Relaxed structures: Fd-3m YPt2(111) on Fm-3m Pd(111)

1 cell of YPt2(111) on 4 of Pd(111), with [01-1] along [10-1]; the film is strained by +2.1% and +2.1% in the plane and −1.2% along its normal. The learned potential PET-MAD placed the film on the substrate, for up to three pairs of terminations. DFT then relaxed up to 6 Å on each side of the interface, with the rest of the substrate held and the rest of the film rigid, and the same atoms of each slab alone.

The interface (24 Pd, 12 Pt and 6 Y atoms), relaxed in r2SCAN+rVV10:
42
Lattice="5.5115 0 0 -2.7557 4.7731 0 0 0 38.4" pbc="T T F"
Pd 1.381 0.795 7.05
Pd 4.136 0.795 7.05
Pd 0.003 3.182 7.05
Pd 2.758 3.182 7.05
Pd 0.001 1.588 9.305
Pd 2.757 1.588 9.305
Pd -1.377 3.974 9.305
Pd 1.379 3.974 9.305
Pd 0 0 11.532
Pd 2.756 0 11.532
Pd -1.378 2.387 11.532
Pd 1.378 2.387 11.532
Pd 1.371 0.805 13.737
Pd 4.122 0.797 13.78
Pd -0.002 3.203 13.781
Pd 2.736 3.201 13.786
Pd 0.038 1.589 15.965
Pd 2.7 1.593 15.989
Pd -1.39 4.044 15.999
Pd 1.361 4.018 16.16
Pd -1.36 2.375 17.979
Pd -0.007 0.021 18.525
Pd 2.756 0.027 18.547
Pd 1.383 2.45 18.452
Y -1.443 2.645 20.416
Pt 1.346 0.983 20.651
Y 1.318 4.217 21.182
Pt -0.021 1.832 22.868
Pt 2.7 1.801 22.889
Pt -1.44 4.231 22.916
Y 1.343 4.195 24.505
Pt -1.418 2.596 25.04
Y 1.332 1.015 25.522
Pt 4.089 1.015 27.18
Pt -0.045 3.402 27.178
Pt 2.711 3.401 27.176
Y 1.333 1.015 28.868
Pt 1.336 4.193 29.3
Y -1.424 2.608 30.342
Pt -0.016 0.241 31.381
Pt 2.671 0.239 31.374
Pt 1.331 2.568 31.381

The strained slab of Fd-3m YPt2(111) alone (12 Pt and 6 Y atoms), relaxed in r2SCAN+rVV10:
18
Lattice="5.5115 0 0 -2.7557 4.7731 0 0 0 25.6" pbc="T T F"
Y -1.491 2.758 7.262
Pt 1.42 0.899 7.596
Y 1.255 4.374 8.444
Pt -0.095 1.942 9.696
Pt 2.647 1.973 9.819
Pt -1.464 4.333 9.946
Y 1.343 4.226 11.617
Pt -1.395 2.599 12
Y 1.334 1.044 12.501
Pt 4.091 1.044 14.158
Pt -0.043 3.431 14.156
Pt 2.712 3.43 14.154
Y 1.335 1.044 15.846
Pt 1.337 4.222 16.279
Y -1.422 2.638 17.32
Pt -0.015 0.27 18.359
Pt 2.673 0.268 18.352
Pt 1.333 2.597 18.359

The interface (24 Pd, 12 Pt and 6 Y atoms), relaxed in r2SCAN+rVV10:
42
Lattice="5.5115 0 0 -2.7557 4.7731 0 0 0 38.4" pbc="T T F"
Pd 1.381 0.795 6.934
Pd 4.136 0.795 6.934
Pd 0.003 3.182 6.934
Pd 2.758 3.182 6.934
Pd 0.001 1.588 9.189
Pd 2.757 1.588 9.189
Pd -1.377 3.974 9.189
Pd 1.379 3.974 9.189
Pd 0 0 11.416
Pd 2.756 0 11.416
Pd -1.378 2.387 11.416
Pd 1.378 2.387 11.416
Pd 1.368 0.8 13.655
Pd 4.124 0.801 13.659
Pd -0.01 3.188 13.653
Pd 2.746 3.188 13.655
Pd -0.013 1.599 15.902
Pd 2.74 1.599 15.899
Pd -1.387 3.982 15.899
Pd 1.364 3.983 15.902
Pd 2.753 4.772 18.141
Pd -1.37 2.396 18.164
Pd 1.353 2.399 18.165
Pd -0.007 4.758 18.163
Pt 1.361 0.778 20.387
Pt 4.168 0.772 20.37
Pt 2.761 3.2 20.387
Y 0.006 3.176 21.371
Pt 2.773 1.578 22.484
Y -2.748 4.766 22.942
Pt -1.359 2.373 24.615
Pt 1.388 2.393 24.607
Pt -0.006 4.759 24.615
Y -2.746 4.764 26.246
Pt 0.011 3.172 26.767
Y 2.764 1.584 27.182
Pt 0.016 1.569 28.933
Pt -1.377 3.961 28.934
Pt 1.39 3.971 28.939
Y 2.771 1.582 30.407
Pt -2.739 4.754 31.194
Y 0.015 3.177 31.473

The strained slab of Fd-3m YPt2(111) alone (12 Pt and 6 Y atoms), relaxed in r2SCAN+rVV10:
18
Lattice="5.5115 0 0 -2.7557 4.7731 0 0 0 25.6" pbc="T T F"
Pt 1.362 0.766 7.302
Pt 4.178 0.766 7.29
Pt 2.769 3.204 7.303
Y 0.018 3.168 8.411
Pt 2.776 1.574 9.35
Y -2.749 4.765 9.833
Pt -1.374 2.38 11.481
Pt 1.379 2.382 11.46
Pt 0.002 4.766 11.482
Y -2.749 4.764 13.107
Pt 0.009 3.171 13.628
Y 2.761 1.583 14.043
Pt 0.013 1.568 15.794
Pt -1.379 3.96 15.795
Pt 1.388 3.97 15.8
Y 2.769 1.582 17.267
Pt -2.741 4.753 18.055
Y 0.012 3.177 18.334

The interface (24 Pd, 12 Pt and 6 Y atoms), relaxed in r2SCAN+rVV10:
42
Lattice="5.5115 0 0 -2.7557 4.7731 0 0 0 38.4" pbc="T T F"
Pd 1.381 0.795 6.549
Pd 4.136 0.795 6.549
Pd 0.003 3.182 6.549
Pd 2.758 3.182 6.549
Pd 0.001 1.588 8.804
Pd 2.757 1.588 8.804
Pd -1.377 3.974 8.804
Pd 1.379 3.974 8.804
Pd 0 0 11.032
Pd 2.756 0 11.032
Pd -1.378 2.387 11.032
Pd 1.378 2.387 11.032
Pd 1.371 0.802 13.269
Pd 4.128 0.804 13.263
Pd -0.008 3.191 13.274
Pd 2.752 3.192 13.266
Pd -0.008 1.572 15.519
Pd 2.752 1.605 15.494
Pd -1.409 4.004 15.531
Pd 1.4 4.008 15.509
Pd -1.326 2.418 17.726
Pd 1.349 2.421 17.703
Pd 0.016 4.738 17.709
Pd 0.01 0.009 18.665
Y 2.735 1.591 19.761
Pt -0.016 1.579 21.081
Pt -1.411 3.99 21.084
Pt 1.378 3.993 21.074
Y 2.75 1.605 22.844
Pt -0.006 3.193 23.2
Y -0.003 0.011 23.665
Pt 2.757 0.01 25.372
Pt -1.376 2.396 25.376
Pt 1.379 2.396 25.374
Y 0 0.006 27.015
Pt 2.754 1.597 27.523
Y 0.002 3.189 27.977
Pt 1.36 0.795 29.649
Pt 4.142 0.79 29.652
Pt 2.754 3.204 29.654
Y -0.006 3.177 31.256
Pt 0.004 0.022 31.866

The strained slab of Fd-3m YPt2(111) alone (12 Pt and 6 Y atoms), relaxed in r2SCAN+rVV10:
18
Lattice="5.5115 0 0 -2.7557 4.7731 0 0 0 25.6" pbc="T T F"
Y 2.738 1.595 6.76
Pt 0.187 1.574 8.105
Pt -1.516 3.835 8.1
Pt 1.304 4.179 8.098
Y 2.75 1.604 9.854
Pt -0.003 3.201 10.216
Y 0.004 0.012 10.737
Pt 2.756 0.016 12.405
Pt -1.377 2.402 12.409
Pt 1.378 2.402 12.407
Y -0.001 0.011 14.048
Pt 2.753 1.603 14.555
Y 0.002 3.195 15.01
Pt 1.359 0.801 16.681
Pt 4.141 0.796 16.685
Pt 2.753 3.21 16.686
Y -0.006 3.183 18.288
Pt 0.004 0.028 18.898
